Relaxed structures: F-43m ZnSe(100) on Fm-3m Na2Se(111)

6 cells of ZnSe(100) on 5 of Na2Se(111), with [011] along [1-21]; the film is strained by +3.3% and −0.6% in the plane and −1.5% along its normal. The learned potential PET-MAD placed the film on the substrate, for up to three pairs of terminations. DFT then relaxed up to 6 Å on each side of the interface, with the rest of the substrate held and the rest of the film rigid, and the same atoms of each slab alone.

The interface (50 Na, 67 Se and 42 Zn atoms), relaxed in r2SCAN+rVV10:
159
Lattice="0 8.2494 0 -11.9069 -4.1247 0 0 0 50.4" pbc="T T F"
Na -9.521 -2.748 6.821
Na -11.903 1.377 6.821
Na -7.14 1.377 6.821
Na -2.377 1.377 6.821
Na -4.758 5.501 6.821
Se -11.9 -1.374 7.692
Se -7.138 -1.374 7.692
Se -9.519 2.751 7.692
Se -4.756 2.751 7.692
Se -2.375 6.876 7.692
Na -11.897 -4.118 8.715
Na -9.516 0.006 8.715
Na -4.753 0.006 8.715
Na -7.134 4.131 8.715
Na -2.372 4.131 8.715
Na -7.149 -1.378 10.641
Na -9.531 2.747 10.641
Na -4.768 2.747 10.641
Na -0.005 2.747 10.641
Na -2.387 6.872 10.641
Se -9.525 0 11.616
Se -4.763 0 11.616
Se 0 0 11.616
Se -7.144 4.125 11.616
Se -2.381 4.125 11.616
Na -9.525 -2.75 12.588
Na -7.144 1.375 12.588
Na -2.381 1.375 12.588
Na -4.763 5.5 12.588
Na 0 5.5 12.588
Na -9.525 0 14.532
Na -4.763 0 14.532
Na 0 0 14.532
Na -7.144 4.125 14.532
Na -2.381 4.125 14.532
Se -9.525 -2.75 15.505
Se -7.144 1.375 15.505
Se -2.381 1.375 15.505
Se -4.763 5.5 15.505
Se 0 5.5 15.505
Na -7.144 -1.375 16.477
Na -9.525 2.75 16.477
Na -4.763 2.75 16.477
Na 0 2.75 16.477
Na -2.381 6.875 16.477
Na -9.525 -2.75 18.421
Na -7.144 1.375 18.421
Na -2.381 1.375 18.421
Na -4.763 5.5 18.421
Na 0 5.5 18.421
Se -7.144 -1.375 19.393
Se -9.525 2.75 19.393
Se -4.763 2.75 19.393
Se 0 2.75 19.393
Se -2.381 6.875 19.393
Na -9.518 0.003 20.335
Na -4.775 0.004 20.332
Na -0.005 0.025 20.291
Na -2.382 4.151 20.29
Na -7.146 4.066 20.386
Na 0.001 2.865 22.179
Na -2.388 6.986 22.174
Na -9.78 2.649 22.43
Na -4.519 2.654 22.429
Na -7.144 -1.541 22.47
Se -0.108 0.134 23.076
Se -2.283 4.262 23.078
Se -9.561 -0.092 23.421
Se -4.726 -0.087 23.426
Se -7.15 3.96 23.381
Na -7.143 1.077 24.369
Na -9.775 -2.963 24.459
Na -4.524 5.29 24.455
Na -1.387 2.073 24.664
Na -1.031 6.214 24.676
Zn -10.526 0.184 25.638
Zn -3.782 0.18 25.648
Zn -7.152 4.145 25.81
Se -7.157 -1.864 26.585
Se -10.993 2.315 26.628
Se -3.325 2.318 26.631
Se -11.133 -1.882 26.692
Se -3.18 6.363 26.702
Se -7.156 2.073 26.897
Zn -9.106 -1.922 28.12
Zn -1.294 2.243 28.084
Zn -5.207 6.325 28.121
Zn -1.109 6.364 28.09
Zn -9.165 2.205 28.247
Zn -5.15 2.205 28.252
Se -1.188 0.177 29.448
Se -9.142 0.115 29.524
Se -5.164 0.114 29.521
Se -9.149 4.297 29.515
Se -5.16 4.297 29.518
Se -1.213 4.3 29.451
Zn -11.149 0.147 30.911
Zn -3.159 0.147 30.909
Zn -7.151 0.156 30.931
Zn -11.142 4.292 30.92
Zn -7.154 4.284 30.925
Zn -3.166 4.293 30.92
Se -11.125 -1.906 32.27
Se -7.156 -1.906 32.27
Se -11.125 2.219 32.27
Se -7.156 2.219 32.27
Se -3.187 2.219 32.27
Se -3.187 6.343 32.27
Zn -9.141 -1.906 33.693
Zn -9.141 2.219 33.693
Zn -5.172 2.219 33.693
Zn -1.203 2.219 33.693
Zn -5.172 6.343 33.693
Zn -1.203 6.343 33.693
Se -9.14 0.156 35.049
Se -5.172 0.157 35.049
Se -1.203 0.156 35.049
Se -9.14 4.281 35.049
Se -5.172 4.281 35.049
Se -1.203 4.281 35.049
Zn -11.125 0.157 36.472
Zn -7.156 0.156 36.472
Zn -3.187 0.156 36.472
Zn -11.125 4.281 36.472
Zn -7.156 4.281 36.472
Zn -3.187 4.281 36.472
Se -11.125 -1.906 37.828
Se -7.156 -1.906 37.828
Se -11.125 2.219 37.828
Se -7.156 2.219 37.828
Se -3.187 2.219 37.828
Se -3.187 6.343 37.828
Zn -9.141 -1.906 39.251
Zn -9.141 2.219 39.251
Zn -5.172 2.219 39.251
Zn -1.203 2.219 39.251
Zn -5.172 6.343 39.251
Zn -1.203 6.343 39.251
Se -5.177 0.142 40.604
Se -9.146 0.171 40.605
Se -1.208 0.172 40.605
Se -9.146 4.266 40.604
Se -5.177 4.296 40.605
Se -1.208 4.266 40.604
Zn -11.131 0.156 42.046
Zn -7.161 0.159 42.046
Zn -3.193 0.156 42.046
Zn -11.13 4.283 42.046
Zn -7.162 4.281 42.046
Zn -3.192 4.283 42.046
Se -10.882 -1.905 43.456
Se -7.414 -1.905 43.453
Se -11.383 2.22 43.453
Se -6.913 2.22 43.456
Se -3.446 2.22 43.453
Se -2.944 6.345 43.456
Zn -9.149 2.228 43.579
Zn -1.211 2.228 43.579
Zn -5.18 6.353 43.579

The strained slab of F-43m ZnSe(100) alone (42 Se and 42 Zn atoms), relaxed in r2SCAN+rVV10:
84
Lattice="0 8.2494 0 -11.9069 -4.1247 0 0 0 30.24" pbc="T T F"
Zn -11.125 0.159 6.611
Zn -3.187 0.159 6.611
Zn -7.156 4.284 6.612
Se -11.124 -2.098 6.697
Se -7.155 -1.708 6.697
Se -7.155 2.027 6.698
Se -11.124 2.416 6.697
Se -3.186 2.416 6.697
Se -3.186 6.152 6.697
Zn -9.14 -1.904 8.169
Zn -9.14 2.22 8.168
Zn -5.17 2.221 8.169
Zn -1.202 2.22 8.169
Zn -5.171 6.345 8.168
Zn -1.202 6.345 8.169
Se -9.151 0.158 9.545
Se -5.16 0.158 9.545
Se -1.212 0.158 9.545
Se -9.129 4.283 9.545
Se -5.181 4.283 9.545
Se -1.191 4.283 9.545
Zn -11.124 0.157 10.975
Zn -7.156 0.157 10.962
Zn -3.187 0.157 10.975
Zn -11.124 4.281 10.962
Zn -7.155 4.281 10.975
Zn -3.186 4.281 10.962
Se -11.125 -1.906 12.316
Se -7.156 -1.906 12.316
Se -11.125 2.219 12.316
Se -7.156 2.219 12.316
Se -3.187 2.219 12.316
Se -3.187 6.343 12.316
Zn -9.141 -1.906 13.739
Zn -9.141 2.219 13.739
Zn -5.172 2.219 13.739
Zn -1.203 2.219 13.739
Zn -5.172 6.343 13.739
Zn -1.203 6.343 13.739
Se -9.14 0.156 15.095
Se -5.172 0.157 15.095
Se -1.203 0.156 15.095
Se -9.14 4.281 15.095
Se -5.172 4.281 15.095
Se -1.203 4.281 15.095
Zn -11.125 0.157 16.518
Zn -7.156 0.156 16.518
Zn -3.187 0.156 16.518
Zn -11.125 4.281 16.518
Zn -7.156 4.281 16.518
Zn -3.187 4.281 16.518
Se -11.125 -1.906 17.874
Se -7.156 -1.906 17.874
Se -11.125 2.219 17.874
Se -7.156 2.219 17.874
Se -3.187 2.219 17.874
Se -3.187 6.343 17.874
Zn -9.141 -1.906 19.297
Zn -9.141 2.219 19.297
Zn -5.172 2.219 19.297
Zn -1.203 2.219 19.297
Zn -5.172 6.343 19.297
Zn -1.203 6.343 19.297
Se -5.177 0.142 20.649
Se -9.146 4.266 20.649
Se -1.208 4.266 20.649
Se -9.146 0.171 20.651
Se -1.208 0.172 20.651
Se -5.177 4.296 20.651
Zn -11.131 0.156 22.092
Zn -7.161 0.159 22.092
Zn -3.193 0.156 22.092
Zn -11.13 4.283 22.092
Zn -7.162 4.281 22.092
Zn -3.192 4.283 22.092
Se -10.882 -1.905 23.502
Se -7.414 -1.905 23.499
Se -11.383 2.22 23.499
Se -6.913 2.22 23.502
Se -3.446 2.22 23.499
Se -2.944 6.345 23.502
Zn -9.149 2.228 23.625
Zn -1.211 2.228 23.625
Zn -5.18 6.353 23.625

The interface (50 Na, 67 Se and 42 Zn atoms), relaxed in r2SCAN+rVV10:
159
Lattice="0 8.2494 0 -11.9069 -4.1247 0 0 0 53.76" pbc="T T F"
Na -9.521 -2.748 7.038
Na -11.903 1.377 7.038
Na -7.14 1.377 7.038
Na -2.377 1.377 7.038
Na -4.758 5.501 7.038
Se -11.9 -1.374 7.91
Se -7.138 -1.374 7.91
Se -9.519 2.751 7.91
Se -4.756 2.751 7.91
Se -2.375 6.876 7.91
Na -11.897 -4.118 8.932
Na -9.516 0.006 8.932
Na -4.753 0.006 8.932
Na -7.134 4.131 8.932
Na -2.372 4.131 8.932
Na -7.149 -1.378 10.858
Na -9.531 2.747 10.858
Na -4.768 2.747 10.858
Na -0.005 2.747 10.858
Na -2.387 6.872 10.858
Se -9.525 0 11.833
Se -4.763 0 11.833
Se 0 0 11.833
Se -7.144 4.125 11.833
Se -2.381 4.125 11.833
Na -9.525 -2.75 12.805
Na -7.144 1.375 12.805
Na -2.381 1.375 12.805
Na -4.763 5.5 12.805
Na 0 5.5 12.805
Na -9.525 0 14.75
Na -4.763 0 14.75
Na 0 0 14.75
Na -7.144 4.125 14.75
Na -2.381 4.125 14.75
Se -9.525 -2.75 15.722
Se -7.144 1.375 15.722
Se -2.381 1.375 15.722
Se -4.763 5.5 15.722
Se 0 5.5 15.722
Na -7.144 -1.375 16.694
Na -9.525 2.75 16.694
Na -4.763 2.75 16.694
Na 0 2.75 16.694
Na -2.381 6.875 16.694
Na -9.525 -2.75 18.639
Na -7.144 1.375 18.639
Na -2.381 1.375 18.639
Na -4.763 5.5 18.639
Na 0 5.5 18.639
Se -7.144 -1.375 19.611
Se -9.525 2.75 19.611
Se -4.763 2.75 19.611
Se 0 2.75 19.611
Se -2.381 6.875 19.611
Na -9.526 0.002 20.629
Na -4.765 -0.001 20.567
Na -11.902 4.124 20.621
Na -7.15 4.124 20.618
Na -2.38 4.124 20.571
Na -7.157 -1.373 22.549
Na -4.78 2.771 22.52
Na -2.366 6.893 22.522
Na -11.899 -1.374 22.552
Na -9.528 2.747 22.583
Se -4.75 0.029 23.473
Se -2.401 4.152 23.479
Se -9.527 -0.014 23.609
Se -0.016 -0.003 23.587
Se -7.13 4.124 23.579
Na -9.527 -2.755 24.546
Na -7.147 1.38 24.538
Na -2.374 1.409 24.485
Na -4.773 5.533 24.481
Na -0.005 5.5 24.54
Se -5.475 -0.579 26.718
Se -9.449 3.344 26.722
Se -1.517 3.522 26.721
Zn -6.92 -0.763 28.528
Zn -4.056 -0.676 28.54
Zn -10.94 3.358 28.484
Zn -7.962 3.371 28.487
Zn -2.945 3.45 28.535
Zn -0.063 3.35 28.524
Se -11.43 -2.831 29.755
Se -11.43 1.313 29.763
Se -7.473 1.323 29.764
Se -3.49 1.381 29.765
Se -7.471 5.428 29.755
Se -3.504 5.503 29.764
Zn -9.451 -2.782 31.203
Zn -9.451 1.306 31.207
Zn -1.507 1.314 31.203
Zn -5.487 1.374 31.196
Zn -5.488 5.44 31.203
Zn -1.507 5.495 31.197
Se -5.482 -0.719 32.537
Se -9.451 3.39 32.549
Se -1.512 3.404 32.538
Se -9.451 -0.739 32.557
Se -5.481 3.405 32.562
Se -1.513 7.527 32.562
Zn -11.435 -0.726 33.974
Zn -7.466 -0.726 33.974
Zn -3.497 -0.726 33.974
Zn -11.435 3.399 33.974
Zn -7.466 3.399 33.974
Zn -3.497 3.399 33.974
Se -11.435 -2.788 35.331
Se -11.435 1.337 35.331
Se -7.466 1.337 35.331
Se -3.497 1.337 35.331
Se -7.466 5.461 35.331
Se -3.497 5.461 35.331
Zn -9.451 -2.788 36.754
Zn -9.451 1.337 36.754
Zn -5.482 1.337 36.754
Zn -1.513 1.337 36.754
Zn -5.482 5.461 36.754
Zn -1.513 5.461 36.754
Se -9.451 -0.726 38.11
Se -5.482 -0.726 38.11
Se -9.451 3.399 38.11
Se -5.482 3.399 38.11
Se -1.513 3.399 38.11
Se -1.513 7.524 38.11
Zn -11.435 -0.726 39.533
Zn -7.466 -0.726 39.533
Zn -3.497 -0.726 39.533
Zn -11.435 3.399 39.533
Zn -7.466 3.399 39.533
Zn -3.497 3.399 39.533
Se -11.435 -2.788 40.889
Se -11.435 1.337 40.889
Se -7.466 1.337 40.889
Se -3.497 1.337 40.889
Se -7.466 5.461 40.889
Se -3.497 5.461 40.889
Zn -9.474 -2.784 42.307
Zn -9.425 1.34 42.308
Zn -5.505 1.341 42.307
Zn -1.488 1.34 42.308
Zn -5.457 5.465 42.308
Zn -1.536 5.466 42.307
Se -9.453 -0.723 43.683
Se -5.488 -0.723 43.68
Se -9.457 3.402 43.68
Se -5.484 3.402 43.683
Se -1.519 3.402 43.68
Se -1.515 7.527 43.683
Zn -7.467 -1.263 45.004
Zn -11.439 -0.192 45
Zn -3.501 -0.192 45
Zn -11.435 2.862 45.004
Zn -3.498 2.862 45.004
Zn -7.47 3.933 45
Se -11.445 1.332 46.706
Se -3.507 1.332 46.706
Se -7.476 5.457 46.706

The strained slab of F-43m ZnSe(100) alone (42 Se and 42 Zn atoms), relaxed in r2SCAN+rVV10:
84
Lattice="0 8.2494 0 -11.9069 -4.1247 0 0 0 33.6" pbc="T T F"
Se -5.479 -0.748 6.834
Se -9.446 3.385 6.835
Se -1.51 3.381 6.836
Zn -6.983 -0.72 8.561
Zn -3.981 -0.716 8.569
Zn -10.949 3.405 8.563
Zn -7.948 3.409 8.566
Zn -3.015 3.406 8.562
Zn -0.01 3.407 8.568
Se -11.431 -2.785 9.825
Se -11.434 1.342 9.825
Se -7.464 1.34 9.821
Se -3.499 1.344 9.825
Se -7.467 5.468 9.824
Se -3.493 5.463 9.824
Zn -9.449 -2.762 11.268
Zn -9.448 1.311 11.263
Zn -1.511 1.311 11.262
Zn -5.482 1.363 11.267
Zn -5.48 5.436 11.263
Zn -1.511 5.487 11.268
Se -9.449 -0.725 12.625
Se -5.48 -0.726 12.6
Se -9.449 3.399 12.6
Se -5.48 3.4 12.625
Se -1.511 3.398 12.6
Se -1.511 7.525 12.625
Zn -11.433 -0.725 14.034
Zn -7.464 -0.725 14.034
Zn -3.495 -0.725 14.034
Zn -11.433 3.4 14.034
Zn -7.464 3.4 14.034
Zn -3.495 3.4 14.034
Se -11.433 -2.788 15.39
Se -11.433 1.337 15.39
Se -7.464 1.337 15.39
Se -3.495 1.337 15.39
Se -7.464 5.462 15.39
Se -3.495 5.462 15.39
Zn -9.449 -2.788 16.813
Zn -9.449 1.337 16.813
Zn -5.48 1.337 16.813
Zn -1.511 1.337 16.813
Zn -5.48 5.462 16.813
Zn -1.511 5.462 16.813
Se -9.448 -0.725 18.17
Se -5.48 -0.725 18.17
Se -9.448 3.399 18.17
Se -5.48 3.399 18.17
Se -1.511 3.4 18.17
Se -1.511 7.524 18.17
Zn -11.433 -0.725 19.593
Zn -7.464 -0.725 19.593
Zn -3.495 -0.725 19.593
Zn -11.433 3.4 19.593
Zn -7.464 3.4 19.593
Zn -3.495 3.4 19.593
Se -11.433 -2.788 20.949
Se -11.433 1.337 20.949
Se -7.464 1.337 20.949
Se -3.495 1.337 20.949
Se -7.464 5.462 20.949
Se -3.495 5.462 20.949
Zn -9.472 -2.783 22.366
Zn -9.423 1.34 22.367
Zn -5.503 1.341 22.366
Zn -1.485 1.34 22.367
Zn -5.454 5.465 22.367
Zn -1.534 5.466 22.366
Se -9.45 -0.722 23.742
Se -5.486 -0.722 23.74
Se -9.455 3.402 23.74
Se -5.482 3.402 23.742
Se -1.517 3.402 23.74
Se -1.513 7.527 23.742
Zn -7.464 -1.262 25.064
Zn -11.437 -0.192 25.059
Zn -3.499 -0.191 25.059
Zn -11.433 2.862 25.064
Zn -3.495 2.862 25.064
Zn -7.468 3.933 25.059
Se -11.443 1.333 26.766
Se -3.505 1.333 26.766
Se -7.474 5.457 26.766
